Relaxed surfaces of NbMo6S8 (P1)

Miller indices refer to the conventional cell with roughly a = 6.5 Å, b = 6.6 Å, c = 6.7 Å, alpha = 90.7°, beta = 98.3°, gamma = 94.6°. A slab's termination, or an adsorbate's site, needn't be the most stable one. Unless it was free, the lattice is the bulk crystal's, which may come from another functional.

A (010) slab (24 Mo, 4 Nb and 32 S atoms), relaxed in RPBE with the first 38 atoms held:
60
Lattice="6.5314 0 0 1.927 13.3211 0 0 0 26.3569" pbc="T T F"
S 1.525 2.808 6.122
S 2.489 9.468 6.122
S 4.702 1.649 6.714
S 5.665 8.31 6.714
Mo 3.552 3.878 6.817
Mo 4.515 10.539 6.817
S 2.422 6.087 7.053
S 3.386 12.747 7.053
S 5.589 4.891 7.597
S 6.552 11.552 7.597
Mo 2.611 1.683 8.015
Mo 3.575 8.343 8.015
Mo 1.396 4.105 8.204
Mo 2.36 10.765 8.204
Nb 5.505 0.26 8.619
Nb 6.469 6.921 8.619
Mo 4.844 2.905 8.947
Mo 5.807 9.565 8.947
Mo 3.637 5.321 9.127
Mo 4.6 11.982 9.127
S 0.605 2.079 9.444
S 1.569 8.739 9.444
S 3.707 0.913 10.169
S 4.671 7.573 10.169
S 1.486 5.432 10.297
S 2.449 12.093 10.297
Mo 2.608 3.166 10.374
Mo 3.571 9.826 10.374
S 4.749 4.235 11.012
S 5.712 10.896 11.012
S 1.947 2.656 12.845
S 2.911 9.316 12.845
S 5.189 1.511 13.434
S 6.152 8.172 13.434
Mo 4.06 3.776 13.46
Mo 5.023 10.437 13.46
S 2.903 5.973 13.787
S 3.866 12.633 13.787
S 6.072 4.769 14.339
S 7.036 11.43 14.339
Mo 3.1 1.554 14.722
Mo 4.064 8.214 14.722
Mo 1.883 4.001 14.906
Mo 2.847 10.662 14.906
Nb 5.967 0.147 15.348
Nb 6.93 6.807 15.348
Mo 5.322 2.793 15.654
Mo 6.285 9.453 15.654
Mo 4.124 5.193 15.842
Mo 5.088 11.854 15.842
S 1.084 1.948 16.165
S 2.048 8.609 16.165
S 4.169 0.786 16.901
S 5.133 7.447 16.901
Mo 3.103 3.044 17.015
S 1.969 5.296 17.022
Mo 4.066 9.704 17.015
S 2.932 11.956 17.022
S 5.155 4.062 17.749
S 6.119 10.722 17.749

A (010) slab with C added as an adsorbate (1 C, 24 Mo, 4 Nb and 32 S atoms), relaxed in RPBE with the first 38 atoms held:
61
Lattice="6.5314 0 0 1.927 13.3211 0 0 0 26.3569" pbc="T T F"
S 5.16 4.066 6.11
S 6.124 10.726 6.11
Mo 3.107 3.047 6.842
S 1.973 5.298 6.836
Mo 4.07 9.708 6.842
S 2.936 11.959 6.836
S 4.174 0.789 6.956
S 5.137 7.449 6.956
S 1.088 1.948 7.692
S 2.052 8.609 7.692
Mo 4.128 5.195 8.017
Mo 5.092 11.856 8.017
Mo 5.327 2.796 8.204
Mo 6.291 9.456 8.204
Nb 5.969 0.145 8.512
Nb 6.932 6.806 8.512
Mo 1.884 4.003 8.951
Mo 2.848 10.663 8.951
Mo 3.107 1.562 9.133
Mo 4.07 8.223 9.133
S 6.074 4.767 9.526
S 7.037 11.427 9.526
S 2.903 5.973 10.07
S 3.866 12.633 10.07
S 5.189 1.511 10.423
Mo 4.06 3.776 10.397
S 6.152 8.172 10.423
Mo 5.023 10.437 10.397
S 1.947 2.656 11.012
S 2.911 9.316 11.012
S 4.749 4.235 12.845
S 5.712 10.896 12.845
Mo 2.608 3.166 13.483
Mo 3.571 9.826 13.483
S 1.486 5.432 13.56
S 2.449 12.093 13.56
S 3.707 0.913 13.688
S 4.671 7.573 13.688
S 1.569 8.785 14.33
S 0.621 2.025 14.442
Mo 4.632 11.98 14.736
Mo 3.575 5.337 14.773
Mo 4.869 2.922 14.888
Mo 5.779 9.5 14.865
Nb 5.459 0.234 15.298
Nb 7.471 6.718 15.6
Mo 1.387 4.053 15.676
Mo 2.338 10.783 15.663
Mo 2.665 1.668 15.834
Mo 3.529 8.384 15.786
S 5.622 4.986 16.131
S 6.532 11.521 16.294
C 2.414 5.897 16.789
S 3.418 12.723 16.821
S 5.681 8.218 16.989
Mo 4.519 10.476 17.045
S 4.775 1.719 17.118
Mo 3.567 3.932 17.077
S 1.556 2.766 17.725
S 2.477 9.443 17.733
S 2.969 5.852 18.441

A (010) slab with C added as an adsorbate (1 C, 24 Mo, 4 Nb and 32 S atoms), relaxed in RPBE with the first 38 atoms held:
61
Lattice="6.5314 0 0 1.927 13.3211 0 0 0 26.3569" pbc="T T F"
S 1.525 2.808 6.122
S 2.489 9.468 6.122
S 4.702 1.649 6.714
S 5.665 8.31 6.714
Mo 3.552 3.878 6.817
Mo 4.515 10.539 6.817
S 2.422 6.087 7.053
S 3.386 12.747 7.053
S 5.589 4.891 7.597
S 6.552 11.552 7.597
Mo 2.611 1.683 8.015
Mo 3.575 8.343 8.015
Mo 1.396 4.105 8.204
Mo 2.36 10.765 8.204
Nb 5.505 0.26 8.619
Nb 6.469 6.921 8.619
Mo 4.844 2.905 8.947
Mo 5.807 9.565 8.947
Mo 3.637 5.321 9.127
Mo 4.6 11.982 9.127
S 0.605 2.079 9.444
S 1.569 8.739 9.444
S 3.707 0.913 10.169
S 4.671 7.573 10.169
S 1.486 5.432 10.297
S 2.449 12.093 10.297
Mo 2.608 3.166 10.374
Mo 3.571 9.826 10.374
S 4.749 4.235 11.012
S 5.712 10.896 11.012
S 1.947 2.656 12.845
S 2.911 9.316 12.845
S 5.189 1.511 13.434
S 6.152 8.172 13.434
Mo 4.06 3.776 13.46
Mo 5.023 10.437 13.46
S 2.903 5.973 13.787
S 3.866 12.633 13.787
S 6.081 4.816 14.259
S 7.025 11.449 14.324
Mo 4.048 8.205 14.708
Mo 3.15 1.588 14.775
Mo 1.886 4.01 14.904
Mo 2.793 10.663 14.873
Nb 6.885 6.831 15.323
Nb 5.767 0.202 15.502
Mo 5.435 2.895 15.677
Mo 6.265 9.442 15.652
Mo 4.14 5.251 15.794
Mo 5.004 11.77 15.864
S 2.017 8.578 16.127
S 1.175 1.971 16.212
C 3.899 0.251 16.365
S 5.115 7.457 16.901
S 1.977 5.349 16.984
Mo 3.998 9.663 17.014
S 2.859 11.91 17.022
Mo 3.182 3.164 17.051
S 4.671 1.251 17.577
S 5.247 4.242 17.719
S 6.056 10.667 17.773

A (010) slab (24 Mo, 4 Nb and 32 S atoms), relaxed in RPBE with the first 38 atoms held:
60
Lattice="6.5314 0 0 1.927 13.3211 0 0 0 26.3569" pbc="T T F"
S 5.16 4.066 6.11
S 6.124 10.726 6.11
Mo 3.107 3.047 6.842
S 1.973 5.298 6.836
Mo 4.07 9.708 6.842
S 2.936 11.959 6.836
S 4.174 0.789 6.956
S 5.137 7.449 6.956
S 1.088 1.948 7.692
S 2.052 8.609 7.692
Mo 4.128 5.195 8.017
Mo 5.092 11.856 8.017
Mo 5.327 2.796 8.204
Mo 6.291 9.456 8.204
Nb 5.969 0.145 8.512
Nb 6.932 6.806 8.512
Mo 1.884 4.003 8.951
Mo 2.848 10.663 8.951
Mo 3.107 1.562 9.133
Mo 4.07 8.223 9.133
S 6.074 4.767 9.526
S 7.037 11.427 9.526
S 2.903 5.973 10.07
S 3.866 12.633 10.07
S 5.189 1.511 10.423
Mo 4.06 3.776 10.397
S 6.152 8.172 10.423
Mo 5.023 10.437 10.397
S 1.947 2.656 11.012
S 2.911 9.316 11.012
S 4.749 4.235 12.845
S 5.712 10.896 12.845
Mo 2.608 3.166 13.483
Mo 3.571 9.826 13.483
S 1.486 5.432 13.56
S 2.449 12.093 13.56
S 3.707 0.913 13.688
S 4.671 7.573 13.688
S 1.565 8.809 14.33
S 0.623 2.068 14.46
Mo 3.606 5.357 14.745
Mo 4.633 11.996 14.726
Mo 4.85 2.93 14.909
Mo 5.767 9.504 14.891
Nb 5.493 0.196 15.242
Nb 7.281 6.819 15.431
Mo 1.416 4.076 15.693
Mo 2.318 10.811 15.664
Mo 3.465 8.348 15.84
Mo 2.661 1.679 15.85
S 5.642 4.952 16.162
S 6.522 11.532 16.284
S 3.402 12.744 16.809
S 2.561 6.126 16.934
Mo 3.63 3.874 17.042
S 5.637 8.233 17.015
Mo 4.494 10.506 17.033
S 4.761 1.648 17.13
S 1.6 2.79 17.763
S 2.461 9.495 17.758

A (010) slab with O added as an adsorbate (24 Mo, 4 Nb, 1 O and 32 S atoms), relaxed in RPBE with the first 38 atoms held:
61
Lattice="6.5314 0 0 1.927 13.3211 0 0 0 26.3569" pbc="T T F"
S 1.525 2.808 6.122
S 2.489 9.468 6.122
S 4.702 1.649 6.714
S 5.665 8.31 6.714
Mo 3.552 3.878 6.817
Mo 4.515 10.539 6.817
S 2.422 6.087 7.053
S 3.386 12.747 7.053
S 5.589 4.891 7.597
S 6.552 11.552 7.597
Mo 2.611 1.683 8.015
Mo 3.575 8.343 8.015
Mo 1.396 4.105 8.204
Mo 2.36 10.765 8.204
Nb 5.505 0.26 8.619
Nb 6.469 6.921 8.619
Mo 4.844 2.905 8.947
Mo 5.807 9.565 8.947
Mo 3.637 5.321 9.127
Mo 4.6 11.982 9.127
S 0.605 2.079 9.444
S 1.569 8.739 9.444
S 3.707 0.913 10.169
S 4.671 7.573 10.169
S 1.486 5.432 10.297
S 2.449 12.093 10.297
Mo 2.608 3.166 10.374
Mo 3.571 9.826 10.374
S 4.749 4.235 11.012
S 5.712 10.896 11.012
S 1.947 2.656 12.845
S 2.911 9.316 12.845
S 5.189 1.511 13.434
S 6.152 8.172 13.434
Mo 4.06 3.776 13.46
Mo 5.023 10.437 13.46
S 2.903 5.973 13.787
S 3.866 12.633 13.787
S 6.067 4.793 14.324
S 7.034 11.441 14.324
Mo 3.102 1.549 14.728
Mo 4.084 8.208 14.714
Mo 1.872 4.004 14.897
Mo 2.847 10.662 14.926
Nb 5.925 0.129 15.356
Nb 6.88 6.833 15.399
Mo 6.304 9.43 15.633
Mo 5.312 2.8 15.662
Mo 4.104 5.185 15.832
Mo 5.096 11.921 15.839
S 1.075 1.969 16.134
S 2.062 8.606 16.082
S 4.153 0.781 16.931
S 5.103 7.458 16.915
S 2.895 12.089 16.946
Mo 3.09 3.047 17.018
S 1.945 5.3 17.012
Mo 3.985 9.726 17.302
S 5.137 4.067 17.749
S 6.169 10.715 17.666
O 3.348 9.554 18.893

A (010) slab with O added as an adsorbate (24 Mo, 4 Nb, 1 O and 32 S atoms), relaxed in RPBE with the first 38 atoms held:
61
Lattice="6.5314 0 0 1.927 13.3211 0 0 0 26.3569" pbc="T T F"
S 5.16 4.066 6.11
S 6.124 10.726 6.11
Mo 3.107 3.047 6.842
S 1.973 5.298 6.836
Mo 4.07 9.708 6.842
S 2.936 11.959 6.836
S 4.174 0.789 6.956
S 5.137 7.449 6.956
S 1.088 1.948 7.692
S 2.052 8.609 7.692
Mo 4.128 5.195 8.017
Mo 5.092 11.856 8.017
Mo 5.327 2.796 8.204
Mo 6.291 9.456 8.204
Nb 5.969 0.145 8.512
Nb 6.932 6.806 8.512
Mo 1.884 4.003 8.951
Mo 2.848 10.663 8.951
Mo 3.107 1.562 9.133
Mo 4.07 8.223 9.133
S 6.074 4.767 9.526
S 7.037 11.427 9.526
S 2.903 5.973 10.07
S 3.866 12.633 10.07
S 5.189 1.511 10.423
Mo 4.06 3.776 10.397
S 6.152 8.172 10.423
Mo 5.023 10.437 10.397
S 1.947 2.656 11.012
S 2.911 9.316 11.012
S 4.749 4.235 12.845
S 5.712 10.896 12.845
Mo 2.608 3.166 13.483
Mo 3.571 9.826 13.483
S 1.486 5.432 13.56
S 2.449 12.093 13.56
S 3.707 0.913 13.688
S 4.671 7.573 13.688
S 0.609 2.059 14.427
S 1.571 8.759 14.433
Mo 3.632 5.326 14.743
Mo 4.635 12.044 14.715
Mo 4.859 2.914 14.912
Mo 5.809 9.573 14.907
Nb 5.445 0.221 15.256
Nb 6.44 6.968 15.295
Mo 1.406 4.104 15.659
Mo 2.372 10.778 15.666
Mo 2.622 1.682 15.838
Mo 3.615 8.322 15.829
S 5.586 4.902 16.273
S 6.528 11.529 16.314
S 3.391 12.788 16.748
S 2.436 6.075 16.823
S 4.731 1.646 17.131
Mo 3.553 3.875 17.057
S 5.67 8.323 17.152
Mo 4.486 10.668 17.408
S 1.529 2.809 17.737
S 2.45 9.381 17.667
O 4.671 11.014 19.085
